Relaxed structures from a DFT study of a free-standing (-111) film of 5 cation layers cut from monoclinic (P21/c) Hf0.5Zr0.5O2; Hf and Zr in alternate planes, with 6 H2O taken up on each face per 44 Å² cell

They can include metastable forms, forms that only their symmetry keeps from distorting, and reference structures, such as a clean host or a free molecule. Many lattices were held, and may come from another functional. Learned potentials proposed many of the starting structures, and made any amorphous part.

A film (24 H, 10 Hf, 52 O and 10 Zr atoms), relaxed in r2SCAN+rVV10:
96
Lattice="6.7262 0 0 3.2387 6.5365 0 0 0 36.8" pbc="T T F"
H 5.99 4.256 6.998
O 6.322 4.443 7.88
H 7.858 5.482 8.036
H 6.755 3.605 8.19
O 8.707 5.838 8.354
H 5.282 0.177 8.788
H 3.254 4.968 8.955
O 7.5 2.358 9.096
H 4.819 4.663 9.085
H 6.637 1.975 9.4
H 1.873 1.055 9.481
H 4.634 2.29 9.524
O 3.942 4.462 9.466
H 3.398 0.766 9.849
O 5.016 1.442 9.793
H 7.786 3.008 9.792
O 2.466 0.461 10.003
H 8.243 5.017 10.122
O 8.338 4.313 10.785
O 5.577 3.579 11.393
O 0.174 0.112 11.517
Zr 3.657 4.468 11.744
O 3.358 2.422 11.86
Hf 5.386 1.54 11.954
Zr 2.068 0.863 12.227
O 7.273 6.491 12.167
Hf 7.045 4.489 12.503
O 7.346 2.318 12.766
O 5.131 5.405 13.036
O 2.314 4.57 13.318
O 5.142 1.879 13.99
O 2.358 1.126 14.381
O 6.855 4.253 14.611
Zr 7.09 2.036 14.905
O 0.19 0.001 15.061
Hf 5.359 5.659 15.195
Zr 8.852 4.975 15.326
O 4.08 4.078 15.459
Hf 3.866 2.052 15.588
O 7.331 6.405 15.912
O 1.894 2.964 16.121
O 5.793 2.157 16.489
O 5.148 6.059 17.176
O 9.097 5.258 17.552
O 3.621 1.844 17.742
Zr 7.115 6.176 18.062
O 6.919 4.131 18.17
Hf 2.131 3.248 18.321
Zr 5.605 2.586 18.495
O 0.84 1.68 18.621
Hf 3.855 6.19 18.76
O 4.094 4.001 19.073
O 5.381 0.574 19.286
O 5.801 6.27 19.635
O 1.918 3.642 20.321
O 5.859 2.868 20.716
O 3.624 5.98 20.903
Zr 3.865 3.779 21.235
O 3.68 1.737 21.332
Hf 5.613 0.859 21.488
Zr 2.38 0.176 21.619
O 7.568 5.814 21.732
Hf 7.369 3.795 21.915
O 0.864 1.595 22.204
O 5.393 4.706 22.457
O 2.57 3.929 22.821
O 5.4 1.231 23.49
O 2.622 0.424 23.795
O 7.098 3.528 24.046
Zr 0.686 1.341 24.32
Hf 5.668 4.968 24.586
O 3.721 5.863 24.648
O 4.393 3.391 24.941
Zr 2.34 4.292 24.873
Hf 4.08 1.36 25.071
O 7.54 5.728 25.315
O 2.161 2.246 25.437
O 6.077 1.494 26.042
H 6.172 0.788 26.703
O 5.275 5.333 26.782
H 6.668 2.808 27.03
H 4.345 5.03 26.958
O 2.736 4.374 27.06
O 3.77 1.342 27.318
H 3.112 3.521 27.319
H 5.877 4.755 27.312
H 7.83 3.828 27.428
H 2.888 1.136 27.683
O 6.962 3.453 27.726
H 4.45 0.833 27.837
H 9.157 5.632 28.05
O 8.953 6.511 28.471
H 7.696 2.193 28.627
H 6.558 0.34 28.79
O 1.39 1.345 28.924
H 1.74 1.519 29.802

A film (24 H, 10 Hf, 52 O and 10 Zr atoms), relaxed in r2SCAN+rVV10:
96
Lattice="6.7262 0 0 3.2387 6.5365 0 0 0 36.5" pbc="T T F"
H 5.991 4.235 7.013
O 6.318 4.42 7.897
H 7.856 5.461 8.049
H 6.752 3.583 8.207
O 8.707 5.818 8.36
H 5.282 0.155 8.798
H 3.251 4.945 8.968
O 7.499 2.337 9.111
H 4.815 4.639 9.096
H 6.636 1.953 9.416
H 1.873 1.034 9.496
H 4.634 2.267 9.54
O 3.939 4.44 9.479
O 5.016 1.42 9.809
H 7.785 2.987 9.807
H 3.399 0.745 9.865
O 2.466 0.44 10.019
H 8.24 4.999 10.141
O 8.337 4.292 10.801
O 5.577 3.559 11.408
O 0.175 0.091 11.533
Zr 3.658 4.449 11.758
O 3.358 2.402 11.877
Hf 5.386 1.52 11.971
Zr 2.068 0.843 12.242
O 7.273 6.47 12.184
Hf 7.045 4.468 12.521
O 7.347 2.298 12.783
O 5.132 5.385 13.052
O 2.315 4.551 13.334
O 5.143 1.857 14.007
O 2.359 1.106 14.398
O 6.856 4.232 14.628
Zr 7.092 2.015 14.922
O 3.43 6.518 15.08
Hf 5.361 5.639 15.213
Zr 8.854 4.955 15.343
O 4.081 4.057 15.474
Hf 3.867 2.033 15.605
O 7.333 6.385 15.929
O 1.896 2.944 16.138
O 5.794 2.139 16.506
O 5.151 6.037 17.194
O 9.1 5.237 17.569
O 3.624 1.824 17.759
Zr 7.119 6.155 18.078
O 6.922 4.111 18.192
Hf 2.134 3.227 18.339
Zr 5.608 2.565 18.513
O 0.842 1.66 18.636
Hf 3.858 6.17 18.778
O 4.099 3.981 19.092
O 5.384 0.553 19.303
O 5.805 6.253 19.653
O 1.923 3.618 20.339
O 5.863 2.846 20.735
O 3.628 5.959 20.921
Zr 3.871 3.757 21.252
O 3.686 1.716 21.355
Hf 5.618 0.837 21.511
Zr 2.385 0.154 21.638
O 7.573 5.793 21.75
Hf 7.373 3.774 21.931
O 0.871 1.574 22.222
O 5.397 4.685 22.474
O 2.575 3.91 22.837
O 5.408 1.207 23.513
O 2.629 0.402 23.817
O 7.103 3.505 24.06
Zr 0.696 1.322 24.334
Hf 5.676 4.944 24.607
O 3.727 5.841 24.665
Zr 2.347 4.268 24.883
O 4.404 3.364 24.967
Hf 4.083 1.334 25.101
O 7.552 5.701 25.328
O 2.169 2.232 25.45
O 6.091 1.46 26.07
H 6.259 0.725 26.672
O 5.284 5.312 26.79
H 4.357 5.005 26.963
H 6.645 2.785 27.098
O 2.733 4.368 27.084
O 3.767 1.3 27.327
H 5.892 4.72 27.312
H 3.11 3.52 27.36
H 7.801 3.809 27.443
H 2.874 1.164 27.75
O 6.925 3.476 27.749
H 4.423 0.786 27.846
H 9.151 5.496 28.092
H 1.088 2.087 28.649
O 9.012 6.372 28.59
H 0.842 0.59 28.735
O 1.557 1.245 28.796
H 8.755 6.142 29.487

A film (24 H, 10 Hf, 52 O and 10 Zr atoms), relaxed in r2SCAN+rVV10:
96
Lattice="6.7262 0 0 3.2387 6.5365 0 0 0 36.6" pbc="T T F"
H 5.456 2.869 7.024
H 8.458 4.73 7.69
O 8.957 5.561 7.674
O 5.573 2.955 7.973
H 6.575 2.897 8.163
H 8.487 6.188 8.256
O 8.065 2.887 8.519
H 3.433 5.086 8.677
H 4.999 1.695 8.946
H 1.687 2.021 8.859
H 4.705 4.13 8.872
H 8.146 3.473 9.323
O 4.137 4.798 9.325
H 5.078 6.462 9.455
H 3.748 0.863 9.591
O 4.784 0.961 9.573
O 2.29 0.711 9.803
H 8.275 5.403 10.244
O 8.353 4.488 10.557
O 5.588 3.503 11.133
O 0.115 0.082 11.373
Zr 3.66 4.45 11.543
O 3.348 2.42 11.605
Hf 5.363 1.511 11.775
Zr 2.042 0.858 11.943
O 7.241 6.475 12.001
Hf 7.027 4.45 12.286
O 7.345 2.308 12.551
O 5.123 5.365 12.791
O 2.299 4.523 13.107
O 5.137 1.863 13.767
O 2.351 1.11 14.168
O 6.84 4.233 14.391
Zr 7.101 2.016 14.689
O 3.419 6.518 14.828
Hf 5.353 5.649 14.966
Zr 8.844 4.959 15.103
O 4.074 4.061 15.233
Hf 3.853 2.037 15.369
O 7.326 6.389 15.689
O 1.887 2.951 15.905
O 5.789 2.133 16.265
O 5.142 6.047 16.947
O 9.092 5.244 17.33
O 3.615 1.831 17.517
Zr 7.11 6.162 17.836
O 6.914 4.117 17.946
Hf 2.126 3.236 18.102
Zr 5.6 2.573 18.269
O 0.836 1.668 18.401
Hf 3.85 6.177 18.535
O 4.09 3.988 18.849
O 5.375 0.562 19.06
O 5.797 6.257 19.409
O 1.914 3.635 20.099
O 5.855 2.859 20.493
O 3.619 5.971 20.678
Zr 3.862 3.769 21.012
O 3.675 1.728 21.103
Hf 5.609 0.849 21.262
Zr 2.376 0.169 21.394
O 7.564 5.806 21.511
Hf 7.364 3.787 21.691
O 0.86 1.586 21.98
O 5.388 4.699 22.232
O 2.566 3.918 22.597
O 5.395 1.227 23.264
O 2.618 0.418 23.569
O 7.094 3.521 23.821
Zr 0.683 1.335 24.095
Hf 5.664 4.961 24.36
O 3.716 5.856 24.419
Zr 2.337 4.286 24.646
O 4.39 3.384 24.718
Hf 4.076 1.353 24.846
O 7.537 5.722 25.088
O 2.158 2.24 25.212
O 6.073 1.485 25.817
H 6.171 0.778 26.477
O 5.27 5.333 26.554
H 4.339 5.031 26.73
H 6.663 2.805 26.802
O 2.732 4.374 26.833
O 3.768 1.336 27.095
H 3.109 3.521 27.093
H 5.872 4.756 27.085
H 7.825 3.826 27.199
H 2.885 1.133 27.459
O 6.956 3.452 27.496
H 4.446 0.827 27.616
H 9.149 5.628 27.833
O 8.942 6.503 28.261
H 7.689 2.191 28.4
H 6.55 0.337 28.572
O 1.382 1.343 28.697
H 1.731 1.517 29.576
